Relaxed point defects in Si4O8Se (P1)

Each is one defect in a periodic cell, named by the atoms that it adds and removes. Nearby atoms may have rearranged, and its site needn't be the most stable one. Unless it was free, the lattice is the bulk crystal's, which may come from another functional.

Si in place of one O atom (O47Se6Si25, charge -2), loosely relaxed in r2SCAN:
78
Lattice="-0.033 -0.0465 -10.0424 2.1916 -10.9131 -0.0433 -11.2043 -0.0039 -0.0365" pbc="T T T"
O -3.675 -10.645 -10.011
O -2.263 -3.219 -10.022
O -6.395 -8.162 -9.874
O 0.8 -5.264 -9.909
O -2.562 -7.626 -9.812
O -7.249 -3.397 -9.62
O -3.789 -1.228 -9.479
Se -0.075 -1.017 -9.483
O -8.611 -6.935 -9.072
O -4.71 -3.56 -9.056
Si -2.401 -10.855 -9.015
O -1.363 -9.648 -9.039
O -6.252 -5.719 -8.958
Si -3.341 -2.687 -8.944
O 0.064 -7.595 -8.779
Si -7.038 -7.126 -8.807
Si 1.096 -6.359 -8.753
Si -6.145 -4.137 -8.677
Si -1.522 -8.038 -8.598
Se -8.42 -10.412 -7.923
Si -2.356 -5.505 -7.854
O -2.693 -2.464 -7.48
O -5.277 -0.231 -7.526
O -10.068 -5.593 -7.378
O -6.81 -7.717 -7.327
O -2.211 -8.351 -7.124
O -6.496 -3.831 -7.125
O -5.279 -9.776 -6.758
Si -1.965 -3.708 -6.625
O -9.016 -3.395 -6.516
O -0.334 -3.367 -6.533
Si -10.296 -4.367 -6.352
O -7.295 -1.429 -6.392
Si -6.434 -0.065 -6.428
Si -5.712 -8.29 -6.286
Si -2.854 -7.012 -6.342
Se 1.137 -10.496 -6.213
O -4.462 -7.333 -6.174
Si -7.512 -3.002 -6.173
O -2.457 -3.429 -5.078
O -3.593 -10.708 -5.022
O -6.425 -8.312 -4.828
O -2.364 -7.169 -4.766
O 0.871 -5.05 -4.839
O -7.253 -3.383 -4.622
Se -0.079 -1.019 -4.533
O -8.601 -6.995 -4.284
O -3.742 -1.271 -4.202
O -1.428 -9.574 -4.017
O -6.315 -5.767 -3.965
Si -3.401 -2.834 -3.954
Si -2.407 -10.858 -3.944
O 0.088 -7.42 -3.855
Si -7.065 -7.197 -3.855
Si 1.215 -6.277 -3.851
O -4.77 -3.683 -3.929
Si -1.428 -7.967 -3.756
Si -6.25 -4.19 -3.648
Se -8.434 -10.474 -2.907
O -2.736 -2.987 -2.502
O -5.318 -0.058 -2.458
O -9.779 -5.671 -2.403
O -6.907 -7.703 -2.331
O -1.972 -7.745 -2.26
O -6.676 -3.884 -2.114
O -5.348 -9.722 -1.689
O -0.447 -3.927 -1.747
O -4.464 -7.234 -1.484
Si -4.298 -10.918 -1.394
O -2.642 -5.381 -1.382
Si -2.024 -3.893 -1.388
O -9.134 -3.339 -1.352
O -7.293 -1.414 -1.374
Si -5.746 -8.198 -1.32
Si -10.228 -4.536 -1.345
Se 1.116 -10.564 -1.181
Si -2.889 -6.964 -1.189
Si -7.577 -2.981 -1.107

Si in place of one O atom (O47Se6Si25, charge +1, atomic moments summing to 0.4 μB), loosely relaxed in r2SCAN:
78
Lattice="-0.033 -0.0465 -10.0424 2.1916 -10.9131 -0.0433 -11.2043 -0.0039 -0.0365" pbc="T T T"
O -6.193 -8.066 -9.984
O 0.924 -5.152 -9.993
O -2.429 -3.501 -9.911
O -7.525 -3.406 -9.862
O -5.729 -0.113 -9.936
O -2.397 -7.221 -9.78
O -8.527 -7.024 -9.277
Se -10.846 -1.173 -9.346
O -4.982 -3.362 -9.209
O 0.099 -7.475 -8.958
Si -6.95 -7.071 -8.974
Si -9.959 -6.334 -8.971
O -6.307 -5.589 -9.032
O -3.467 -1.257 -9.002
O -1.581 -9.573 -8.883
Si -6.418 -3.986 -8.861
Si -3.479 -2.868 -8.88
Si -4.558 -0.076 -8.819
Si -1.417 -7.975 -8.737
Se -8.516 -10.457 -7.726
O -6.636 -7.659 -7.493
O -9.867 -5.644 -7.513
O -6.895 -3.558 -7.385
O -3.102 -3.417 -7.411
O -5.269 -0.36 -7.394
O -1.907 -7.556 -7.24
O -4.954 -9.599 -6.802
O -0.667 -4.06 -6.745
O -9.375 -3.208 -6.562
Si -5.577 -8.194 -6.434
Si 0.854 -4.499 -6.443
O -4.328 -7.01 -6.325
Si -2.229 -4.247 -6.33
Si -7.827 -2.853 -6.276
O -7.541 -1.267 -6.3
Si -6.442 -0.088 -6.334
Si -2.617 -6.587 -6.167
Si -5.07 -5.338 -6.068
Se -1.026 -0.173 -5.985
O -6.23 -8.159 -4.97
O 0.922 -5.132 -4.964
O -3.609 -10.819 -4.917
O -2.459 -3.559 -4.876
O -7.426 -3.485 -4.825
O -2.275 -7.076 -4.669
Se -10.956 -1.172 -4.314
O -3.541 -1.175 -4.262
O -8.416 -6.837 -4.238
O -6.037 -5.674 -4.177
O -1.44 -9.518 -4.123
O 0.255 -7.51 -4.035
O -4.945 -3.324 -3.995
Si -2.323 -10.85 -3.941
Si -6.88 -7.117 -3.925
Si -9.911 -6.288 -3.946
Si -3.433 -2.737 -3.886
Si -1.259 -7.97 -3.751
Si -6.342 -4.06 -3.787
Se -8.566 -10.433 -2.713
O -6.636 -7.676 -2.454
O -9.958 -5.649 -2.476
O -2.927 -2.878 -2.373
O -5.098 -0.06 -2.401
O -6.863 -3.998 -2.282
O -1.653 -7.742 -2.203
O -2.629 -5.36 -1.661
O -0.541 -3.797 -1.696
O -9.274 -3.21 -1.669
O -5.168 -9.789 -1.632
O -4.206 -7.37 -1.616
O -7.212 -1.459 -1.629
Si -10.304 -4.444 -1.459
Si -5.535 -8.241 -1.404
Si -2.113 -3.861 -1.395
Si -7.717 -2.956 -1.353
Si -6.345 -0.116 -1.373
Si -2.703 -6.914 -1.295
Se -1.009 -0.107 -0.899

Si in place of one O atom (O47Se6Si25, charge -1, atomic moments summing to 0.4 μB), loosely relaxed in r2SCAN:
78
Lattice="-0.033 -0.0465 -10.0424 2.1916 -10.9131 -0.0433 -11.2043 -0.0039 -0.0365" pbc="T T T"
O -3.804 -10.667 -9.997
O -2.225 -3.197 -10.004
O -6.426 -8.137 -9.867
O 0.741 -5.36 -9.938
O -2.505 -7.654 -9.797
O -7.028 -3.241 -9.651
O -4.058 -1.429 -9.516
Se -0.19 -0.958 -9.471
O -1.398 -9.863 -9.107
O -8.687 -7.017 -9.037
O -6.41 -5.689 -8.951
Si -4.736 -0.08 -8.992
O -4.544 -3.872 -8.942
Si -3.356 -2.762 -8.945
O 0.012 -7.681 -8.79
Si -7.107 -7.136 -8.792
Si 1.03 -6.423 -8.76
Si -1.491 -8.289 -8.696
Si -6.1 -4.139 -8.666
Se -8.385 -10.448 -7.895
Si -2.179 -5.455 -7.785
O -2.707 -2.432 -7.495
O -5.34 -0.265 -7.51
O 1.01 -5.636 -7.354
O -6.843 -7.707 -7.311
O -2.132 -8.365 -7.201
O -6.427 -3.74 -7.132
O -5.296 -9.764 -6.746
Si -1.949 -3.595 -6.572
O -8.976 -3.466 -6.636
O -0.307 -3.34 -6.533
O -4.424 -7.302 -6.387
Si -2.804 -7.061 -6.395
Si -10.284 -4.375 -6.384
Si -6.476 -0.065 -6.389
Si -5.695 -8.258 -6.317
O -7.363 -1.406 -6.319
Se 1.193 -10.411 -6.167
Si -7.515 -2.997 -6.188
O -3.575 -10.667 -5.021
O -2.41 -3.298 -5.038
O 0.906 -5.028 -4.863
O -6.317 -8.243 -4.821
O -2.374 -7.243 -4.818
O -7.298 -3.406 -4.64
Se -0.11 -0.956 -4.47
O -8.568 -6.985 -4.303
O -3.747 -1.228 -4.116
O -1.393 -9.564 -3.989
O -6.27 -5.735 -3.991
O -4.777 -3.629 -3.984
Si -2.415 -10.814 -3.912
O 0.093 -7.376 -3.878
Si -7.027 -7.155 -3.864
Si -9.955 -6.261 -3.907
Si -3.408 -2.788 -3.911
Si -1.407 -7.958 -3.764
Si -6.247 -4.161 -3.675
Se -8.392 -10.447 -2.856
O -3.159 -10.884 -2.48
O -2.754 -3.016 -2.468
O -9.745 -5.647 -2.427
O -1.963 -7.707 -2.276
O -6.894 -7.634 -2.329
O -6.663 -3.864 -2.139
O -5.408 -9.688 -1.7
O -0.416 -3.912 -1.742
O -7.36 -1.39 -1.47
Si -4.375 -10.894 -1.421
O -4.441 -7.235 -1.434
Si -1.991 -3.895 -1.365
Si -5.76 -8.16 -1.307
O -2.608 -5.383 -1.303
Si -10.21 -4.56 -1.33
Se 1.124 -10.431 -1.16
Si -2.866 -6.966 -1.17
O -9.086 -3.399 -1.221
Si -7.534 -2.957 -1.114

Si in place of one Se atom (O48Se5Si25, charge +2), loosely relaxed in r2SCAN:
78
Lattice="-0.033 -0.0465 -10.0424 2.1916 -10.9131 -0.0433 -11.2043 -0.0039 -0.0365" pbc="T T T"
O -3.794 -10.911 -9.985
O 0.824 -5.194 -9.986
O -6.421 -8.156 -9.945
O -2.352 -3.414 -9.876
O -7.263 -3.215 -9.78
O -2.537 -7.154 -9.729
Se -10.414 -1.294 -9.582
O -3.717 -1.237 -9.311
O -1.636 -9.568 -9.132
O -8.668 -7.053 -9.136
O -6.436 -5.638 -9.135
Si -2.512 -10.915 -9.005
O -0.029 -7.48 -8.927
Si -7.069 -7.11 -8.914
Si 1.108 -6.358 -8.927
Si -3.442 -2.762 -8.888
Si -1.55 -8.003 -8.769
Si -6.338 -4.081 -8.788
O -4.805 -3.616 -8.849
O -10.101 -5.534 -7.538
Se -10.832 -0.16 -7.524
O -5.25 -0.207 -7.453
O -6.771 -7.599 -7.411
O -2.791 -2.771 -7.395
O -6.937 -3.816 -7.289
O -1.984 -7.799 -7.224
O -5.092 -9.547 -6.84
O -2.298 -5.283 -6.63
Si -4.268 -10.874 -6.465
O -4.378 -6.993 -6.473
O -0.403 -3.415 -6.467
O -7.452 -1.271 -6.497
Si -5.598 -8.071 -6.416
Si -10.301 -4.509 -6.383
O -9.334 -3.084 -6.447
Si -2.793 -6.804 -6.252
Si -2.117 -3.729 -6.326
Si -7.614 -2.831 -6.237
Si -10.664 -1.876 -6.125
O -3.7 -10.756 -4.97
O -6.234 -8.139 -4.934
O 0.916 -5.136 -4.912
O -2.378 -3.297 -4.825
O -2.408 -7.064 -4.712
O -7.346 -3.312 -4.742
O -8.575 -7.053 -4.308
O -3.708 -1.143 -4.198
O -1.547 -9.476 -4.07
O -6.342 -5.665 -4.105
O -4.838 -3.527 -4.01
Se -10.165 -1.586 -3.965
Si -2.466 -10.789 -3.929
O 0.067 -7.421 -3.881
Si -6.997 -7.131 -3.935
Si 1.25 -6.35 -3.849
Si -6.31 -4.106 -3.752
Si -3.486 -2.68 -3.809
Si -1.461 -7.914 -3.707
Se -8.883 -10.534 -2.863
O -9.818 -5.61 -2.47
O -3.079 -10.92 -2.446
O -6.865 -7.672 -2.429
O -2.901 -2.798 -2.319
O -1.934 -7.69 -2.184
O -6.786 -3.869 -2.234
O -5.338 -9.703 -1.72
O -0.549 -3.879 -1.749
O -2.774 -5.284 -1.586
O -7.406 -1.367 -1.638
O -4.455 -7.235 -1.482
Si -5.749 -8.187 -1.38
Si -10.296 -4.471 -1.434
Si -2.119 -3.84 -1.367
O -9.233 -3.246 -1.444
Si -6.539 -0.022 -1.404
Si -7.655 -2.906 -1.271
Si -2.923 -6.842 -1.227
Se -0.944 -0.521 -0.99

Si in place of one Se atom (O48Se5Si25, charge -2), loosely relaxed in r2SCAN:
78
Lattice="-0.033 -0.0465 -10.0424 2.1916 -10.9131 -0.0433 -11.2043 -0.0039 -0.0365" pbc="T T T"
O -3.798 -10.9 -9.946
O 0.807 -5.184 -9.876
O -2.262 -3.338 -9.865
O -6.244 -8.175 -9.837
O -2.451 -7.104 -9.731
O -7.187 -3.374 -9.737
O -8.589 -6.973 -9.275
O -3.812 -1.271 -9.232
O -1.706 -9.54 -9.142
O 0.034 -7.522 -8.984
O -6.316 -5.744 -9.017
O -4.677 -3.735 -9.025
Si -2.534 -10.909 -8.938
Si 1.17 -6.384 -8.857
Si -3.383 -2.773 -8.861
Si -1.489 -7.991 -8.764
Si -7.05 -7.19 -8.85
Se -10.05 -1.516 -8.784
Si -6.197 -4.171 -8.747
Si -8.647 -10.252 -8.536
O -9.971 -5.782 -7.399
O -2.841 -2.873 -7.353
O -5.327 -0.112 -7.403
O -6.858 -7.612 -7.306
O -1.95 -7.714 -7.243
O -6.593 -3.812 -7.219
Se 0.636 -10.479 -7.095
O -5.314 -9.709 -6.742
O -0.478 -3.909 -6.69
O -4.425 -7.25 -6.474
O -2.692 -5.306 -6.486
Si -10.267 -4.573 -6.365
O -9.079 -3.491 -6.414
O -7.414 -1.419 -6.45
Si -6.566 -0.055 -6.368
Si -5.725 -8.21 -6.334
Si -2.04 -3.829 -6.342
Si -2.884 -6.875 -6.227
Si -7.565 -2.999 -6.209
Se 0.014 -0.445 -5.39
O -3.759 -10.764 -4.932
O -6.258 -8.172 -4.819
O 0.841 -5.188 -4.842
O -2.234 -3.311 -4.834
O -2.471 -7.229 -4.708
O -7.111 -3.318 -4.693
O -8.575 -6.985 -4.216
O -3.84 -1.276 -4.238
O -1.6 -9.588 -3.957
O 0.047 -7.527 -3.975
O -6.312 -5.725 -3.996
O -4.619 -3.769 -3.963
Si -2.524 -10.899 -3.901
Si -7.031 -7.176 -3.821
Si 1.18 -6.399 -3.826
Si -3.364 -2.755 -3.84
Si -1.458 -8.011 -3.713
Si -6.155 -4.159 -3.7
Se -8.82 -10.351 -3.378
O -10.019 -5.811 -2.361
O -5.324 -0.161 -2.376
O -6.822 -7.626 -2.29
O -2.795 -2.758 -2.335
O -1.888 -7.653 -2.195
O -6.552 -3.8 -2.178
O -5.262 -9.69 -1.7
O -0.463 -3.854 -1.707
O -2.699 -5.227 -1.551
O -4.38 -7.223 -1.461
O -9.068 -3.507 -1.524
O -7.446 -1.415 -1.49
Si -10.271 -4.557 -1.368
Si -5.677 -8.189 -1.31
Si -2.024 -3.763 -1.343
Si -6.567 -0.078 -1.343
Si -2.85 -6.792 -1.222
Si -7.582 -2.99 -1.211
Se -0.091 -0.411 -0.515

Si in place of one Se atom (O48Se5Si25, charge +1, atomic moments summing to 0.6 μB), loosely relaxed in r2SCAN:
78
Lattice="-0.033 -0.0465 -10.0424 2.1916 -10.9131 -0.0433 -11.2043 -0.0039 -0.0365" pbc="T T T"
O -3.808 -10.888 -10
O 0.794 -5.274 -10.035
O -6.384 -8.173 -9.949
O -2.315 -3.385 -9.896
O -7.208 -3.233 -9.791
O -2.469 -7.165 -9.743
Se -10.344 -1.214 -9.559
O -3.787 -1.284 -9.319
O -8.65 -7.079 -9.175
O -1.637 -9.601 -9.134
O -6.432 -5.665 -9.128
Si -2.535 -10.933 -9.01
O 0.009 -7.546 -8.904
Si -7.059 -7.139 -8.924
Si 1.121 -6.397 -8.947
O -4.754 -3.701 -8.883
Si -3.428 -2.788 -8.898
Si -1.522 -8.039 -8.768
Si -6.303 -4.108 -8.79
O -10.074 -5.559 -7.577
Se -10.787 -0.23 -7.476
O -5.264 -0.207 -7.456
O -6.784 -7.626 -7.416
O -2.784 -2.788 -7.408
O -6.868 -3.809 -7.289
O -1.985 -7.822 -7.233
O -5.099 -9.565 -6.843
O -2.321 -5.303 -6.666
Si -4.283 -10.896 -6.465
O -4.386 -7.014 -6.505
O -0.395 -3.472 -6.512
O -9.298 -3.128 -6.49
O -7.452 -1.29 -6.511
Si -5.605 -8.091 -6.425
Si -10.278 -4.512 -6.432
Si -2.08 -3.753 -6.355
Si -2.803 -6.816 -6.276
Si -7.619 -2.852 -6.25
Si -10.638 -1.867 -6.008
O -3.706 -10.778 -4.973
O 0.964 -5.167 -4.97
O -6.209 -8.144 -4.933
O -2.379 -3.343 -4.853
O -7.328 -3.306 -4.75
O -2.432 -7.077 -4.731
O -8.557 -7.085 -4.308
O -3.702 -1.153 -4.22
O -1.566 -9.48 -4.093
O -6.337 -5.659 -4.147
O 0.061 -7.417 -3.98
O -4.82 -3.529 -4.018
Se -10.653 -1.372 -4.004
Si -2.462 -10.805 -3.941
Si -6.978 -7.13 -3.946
Si 1.26 -6.365 -3.897
Si -6.294 -4.104 -3.772
Si -3.457 -2.69 -3.837
Si -1.452 -7.918 -3.744
O -9.837 -5.636 -2.513
O -6.808 -7.616 -2.428
O -5.268 -0.017 -2.413
O -2.877 -2.8 -2.344
O -1.888 -7.667 -2.213
O -6.753 -3.882 -2.247
Se 1.831 -9.662 -2.079
O -5.342 -9.715 -1.754
O -0.532 -3.886 -1.763
O -2.766 -5.278 -1.57
O -7.389 -1.391 -1.637
O -4.399 -7.28 -1.464
Si -10.287 -4.498 -1.461
Si -5.723 -8.197 -1.389
Si -2.096 -3.831 -1.382
O -9.196 -3.313 -1.429
Si -6.544 -0.034 -1.422
Si -7.635 -2.934 -1.278
Si -2.877 -6.844 -1.234
Se -1.042 -0.34 -0.643

Si in place of one Se atom (O48Se5Si25, charge -1, atomic moments summing to 0.6 μB), loosely relaxed in r2SCAN:
78
Lattice="-0.033 -0.0465 -10.0424 2.1916 -10.9131 -0.0433 -11.2043 -0.0039 -0.0365" pbc="T T T"
O -3.778 -10.868 -9.947
O -6.271 -8.174 -9.858
O 0.791 -5.194 -9.88
O -2.274 -3.357 -9.875
O -2.434 -7.126 -9.739
O -7.214 -3.361 -9.718
O -8.585 -6.972 -9.275
O -3.79 -1.258 -9.226
O -1.65 -9.555 -9.081
O -6.304 -5.726 -9.025
O -4.691 -3.707 -9.025
Se -10.201 -1.48 -8.997
Si -2.523 -10.905 -8.931
O 0.057 -7.545 -8.95
Si -7.038 -7.162 -8.866
Si 1.173 -6.381 -8.855
Si -3.382 -2.771 -8.868
Si -1.48 -7.989 -8.75
Si -6.203 -4.153 -8.74
Si -8.705 -10.221 -8.549
O -9.961 -5.774 -7.401
O -2.819 -2.855 -7.366
O -5.319 -0.121 -7.398
O -6.861 -7.635 -7.335
O -1.94 -7.7 -7.231
O -6.595 -3.813 -7.208
Se 0.782 -10.501 -6.813
O -5.32 -9.712 -6.748
O -0.472 -3.898 -6.68
O -4.426 -7.244 -6.481
O -2.701 -5.292 -6.489
O -9.093 -3.457 -6.455
O -7.436 -1.408 -6.477
Si -5.721 -8.205 -6.352
Si -10.258 -4.566 -6.37
Si -6.565 -0.056 -6.373
Si -2.041 -3.823 -6.349
Si -2.887 -6.862 -6.227
Si -7.573 -2.989 -6.214
Se -10.971 -0.563 -5.397
O -3.77 -10.776 -4.932
O -6.277 -8.169 -4.842
O 0.888 -5.18 -4.844
O -2.231 -3.279 -4.846
O -2.477 -7.209 -4.705
O -7.137 -3.295 -4.69
O -8.584 -7.046 -4.198
O -3.824 -1.259 -4.235
O -1.593 -9.581 -3.995
O 0.048 -7.523 -3.977
O -6.334 -5.703 -4.012
O -4.635 -3.75 -3.977
Si -2.525 -10.889 -3.91
Si -7.023 -7.157 -3.838
Si 1.187 -6.398 -3.828
Si -3.372 -2.75 -3.845
Si -1.463 -8.004 -3.725
Si -6.17 -4.138 -3.706
Se -8.633 -10.57 -3.394
O -10.003 -5.803 -2.366
O -5.312 -0.138 -2.378
O -6.817 -7.653 -2.32
O -2.793 -2.766 -2.342
O -1.885 -7.682 -2.198
O -6.561 -3.799 -2.176
O -5.282 -9.704 -1.698
O -0.462 -3.843 -1.703
O -2.687 -5.25 -1.569
O -4.375 -7.236 -1.46
O -9.077 -3.491 -1.505
O -7.429 -1.411 -1.476
Si -10.272 -4.557 -1.369
Si -2.031 -3.784 -1.352
Si -5.674 -8.192 -1.321
Si -6.552 -0.071 -1.342
Si -2.842 -6.812 -1.228
Si -7.582 -2.988 -1.204
Se -0.526 -0.371 -0.357

Si in place of one Se atom (O48Se5Si25, charge +3, atomic moments summing to 0.6 μB), loosely relaxed in r2SCAN:
78
Lattice="-0.033 -0.0465 -10.0424 2.1916 -10.9131 -0.0433 -11.2043 -0.0039 -0.0365" pbc="T T T"
O -3.803 -10.819 -10.012
O -6.252 -8.205 -10.046
O 0.954 -5.285 -10.029
O -2.203 -3.362 -10.012
O -2.473 -7.339 -9.895
O -7.11 -3.294 -9.82
Se -0.49 -0.575 -9.629
O -3.84 -1.387 -9.414
O -8.6 -7.264 -9.326
O -1.535 -9.713 -9.159
O 0.077 -7.654 -9.193
O -4.625 -3.922 -9.184
O -6.458 -5.744 -9.106
Si -7.015 -7.238 -9.003
Si 1.208 -6.499 -9.004
Si -3.403 -2.9 -9.034
Si -4.708 -0.089 -9.014
Si -1.448 -8.108 -8.919
Si -6.18 -4.19 -8.849
Se -8.982 -10.199 -7.848
O -6.787 -7.848 -7.524
O -10.011 -5.889 -7.55
O -2.811 -2.919 -7.531
O -5.237 -0.253 -7.495
O -1.841 -7.777 -7.393
O -6.487 -3.78 -7.315
O -0.408 -3.838 -6.922
O -5.173 -9.76 -6.755
Se 0.125 -10.724 -6.73
O -4.342 -7.251 -6.678
O -9.051 -3.531 -6.702
Si -10.237 -4.611 -6.585
Si -5.612 -8.231 -6.489
O -2.543 -5.361 -6.516
Si -1.966 -3.863 -6.539
O -7.428 -1.443 -6.51
Si -6.485 -0.154 -6.48
Si -2.797 -6.937 -6.404
Si -7.557 -3.051 -6.349
O -2.138 -3.206 -5.051
O -3.548 -10.925 -5.049
O -6.188 -8.12 -4.992
O 0.832 -5.188 -5.04
O -2.384 -7.441 -4.9
O -7.239 -3.405 -4.804
Si 0.078 -10.772 -4.473
O -8.446 -6.907 -4.415
O -4.696 -3.38 -4.222
O 0.217 -7.579 -4.081
O -6.087 -5.658 -4.08
O -3.375 -1.077 -4.149
O -1.259 -9.705 -4.044
Si -6.889 -7.065 -3.998
Si -9.9 -6.333 -4.05
Si -3.232 -2.835 -3.964
Si -2.503 -10.929 -3.893
Si -1.318 -7.942 -3.84
Si -6.138 -4.071 -3.842
Se 1.966 -10.806 -3.252
O -6.815 -7.663 -2.501
O -9.926 -5.781 -2.545
O -2.692 -2.908 -2.478
O -5.22 -0.125 -2.384
O -1.852 -7.816 -2.348
O -6.445 -3.726 -2.301
O -5.242 -9.694 -1.894
O -0.337 -3.816 -1.764
O -4.351 -7.224 -1.675
O -2.491 -5.37 -1.679
O -8.983 -3.479 -1.597
O -7.42 -1.38 -1.589
Si -5.651 -8.173 -1.509
Si -10.147 -4.578 -1.489
Si -2.814 -6.909 -1.367
Si -1.906 -3.891 -1.445
Si -6.564 -0.045 -1.402
Si -7.485 -2.975 -1.311
Se 1.387 -9.708 -1.239

O in place of one Si atom (O49Se6Si23, charge -2), loosely relaxed in r2SCAN:
78
Lattice="-0.033 -0.0465 -10.0424 2.1916 -10.9131 -0.0433 -11.2043 -0.0039 -0.0365" pbc="T T T"
O -8.596 -6.917 -10.061
O -3.618 -10.952 -9.952
O -2.462 -3.268 -9.967
O -6.755 -8.583 -9.893
O -7.263 -3.678 -9.793
O -2.173 -6.864 -9.688
Se -10.864 -1.018 -9.255
O -7.426 -7.562 -9.172
Si -9.906 -6.441 -9.194
O -5.298 -5.531 -9.228
O -1.717 -9.367 -9.098
O -3.398 -0.941 -9.069
Si -2.415 -10.8 -8.895
O 0.225 -7.627 -8.895
O -4.949 -2.918 -8.898
Si -3.398 -2.557 -8.856
Si -5.998 -4.216 -8.84
Si -1.361 -7.855 -8.707
O -9.694 -5.683 -7.791
Se -8.489 -10.168 -7.698
O -3.058 -10.931 -7.422
O -2.699 -2.869 -7.437
O -6.67 -4.027 -7.328
O -1.789 -7.584 -7.176
O -7.088 -7.706 -6.894
O -5.378 -9.801 -6.711
O -0.472 -4.134 -6.746
O -7.332 -1.504 -6.68
Si -10.161 -4.7 -6.608
O -9.162 -3.427 -6.578
O -2.85 -5.294 -6.495
O -4.356 -7.46 -6.446
Si -2.042 -3.909 -6.412
Si -7.575 -3.086 -6.411
Si -6.567 -0.101 -6.429
Si -5.788 -8.265 -6.258
Si -2.902 -6.878 -6.218
Se 1.229 -10.825 -5.989
O 1.068 -5.541 -5.202
O -3.811 -10.906 -4.956
O -2.247 -3.289 -4.925
O -7.243 -3.341 -4.843
O -2.399 -7.111 -4.687
O -6.026 -8.287 -4.602
O -3.764 -1.192 -4.29
Se -10.852 -1.022 -4.344
O -6.353 -5.703 -4.081
O -4.739 -3.653 -4.108
O -8.505 -7.242 -4.029
Si -3.421 -2.737 -3.959
Si -2.585 -10.911 -3.921
O -1.725 -9.542 -3.932
O 0.07 -7.604 -3.858
Si 1.269 -6.509 -3.934
Si -6.898 -7.201 -3.793
Si -6.262 -4.121 -3.833
Si -1.499 -7.963 -3.656
Se -8.438 -10.367 -2.661
O -10.012 -5.568 -2.67
O -2.906 -2.774 -2.438
O -5.403 -0.247 -2.413
O -6.716 -3.747 -2.336
O -6.642 -7.525 -2.231
O -1.961 -7.621 -2.144
O -0.603 -3.805 -1.771
O -2.855 -5.237 -1.603
O -5.295 -9.754 -1.541
Si 0.828 -4.504 -1.484
O -9.214 -3.388 -1.46
Si -2.184 -3.776 -1.408
O -7.458 -1.461 -1.28
Si -6.548 -0.135 -1.27
Si -7.637 -3.073 -1.183
Si -5.707 -8.227 -1.147
Si -2.865 -6.764 -1.085
O -4.319 -7.431 -1.025
Se -0.972 -0.043 -0.902
O 0.642 -5.296 -0.096

O in place of one Se atom (O49Se5Si24, charge +2), loosely relaxed in r2SCAN:
78
Lattice="-0.033 -0.0465 -10.0424 2.1916 -10.9131 -0.0433 -11.2043 -0.0039 -0.0365" pbc="T T T"
O -3.824 -10.775 -9.973
O -6.355 -8.147 -9.928
O 0.791 -5.186 -9.917
O -2.181 -3.148 -9.933
O -7.126 -3.23 -9.754
O -2.543 -7.223 -9.736
Se -0.43 -1.564 -9.284
O -3.864 -1.263 -9.296
O -8.667 -7.083 -9.248
O -6.444 -5.669 -9.051
O -4.62 -3.813 -9.078
Si -2.582 -10.895 -8.954
O -1.617 -9.606 -9.043
O -0.013 -7.549 -9.017
Si -7.089 -7.138 -8.907
Si 1.112 -6.403 -8.895
Si -3.433 -2.755 -8.912
Si -1.534 -8.018 -8.756
Si -6.188 -4.114 -8.78
O -10.63 -0.541 -7.53
O -6.886 -7.689 -7.405
O 1.118 -5.77 -7.408
O -2.766 -2.77 -7.445
O -5.352 -0.186 -7.423
O -6.531 -3.691 -7.257
O -1.958 -7.721 -7.227
O -5.302 -9.678 -6.774
O -0.451 -3.723 -6.701
O -2.648 -5.256 -6.605
O -9.094 -3.438 -6.6
O -4.448 -7.166 -6.508
O -7.535 -1.345 -6.453
Si -5.713 -8.161 -6.402
Si -10.27 -4.535 -6.44
Si -2.049 -3.787 -6.408
Si -6.576 -0.042 -6.383
Si -2.895 -6.817 -6.268
Si -7.582 -2.951 -6.277
Se -8.648 -10.856 -6.035
O -3.764 -10.772 -4.949
O -6.324 -8.16 -4.905
O 0.88 -5.092 -4.893
O -2.264 -3.206 -4.917
O -2.489 -7.09 -4.73
O -7.234 -3.298 -4.74
O -8.608 -7.03 -4.277
Se 0.235 -1.622 -4.298
O -3.742 -1.152 -4.218
O -6.334 -5.669 -4.054
O -1.605 -9.485 -4.038
O 0.037 -7.445 -3.996
O -4.7 -3.635 -4.045
Si -2.516 -10.811 -3.928
Si -7.038 -7.11 -3.905
Si 1.19 -6.326 -3.885
Si -3.413 -2.691 -3.894
Si -6.218 -4.096 -3.766
Si -1.493 -7.902 -3.749
Se -10.083 -0.233 -2.751
O -6.878 -7.657 -2.396
O -9.938 -5.707 -2.431
O -2.768 -2.764 -2.409
O -5.305 -0.053 -2.393
O -1.905 -7.593 -2.218
O -6.608 -3.753 -2.237
O -5.354 -9.674 -1.755
O -0.436 -3.772 -1.74
O -4.425 -7.186 -1.507
O -7.463 -1.334 -1.52
Si -4.365 -10.91 -1.423
Si -5.72 -8.138 -1.379
O -2.693 -5.21 -1.423
Si -10.239 -4.521 -1.39
Si -2.017 -3.767 -1.404
O -9.102 -3.374 -1.434
Si -2.891 -6.803 -1.214
Si -7.559 -2.925 -1.232
Se -0.581 -0.017 -0.812
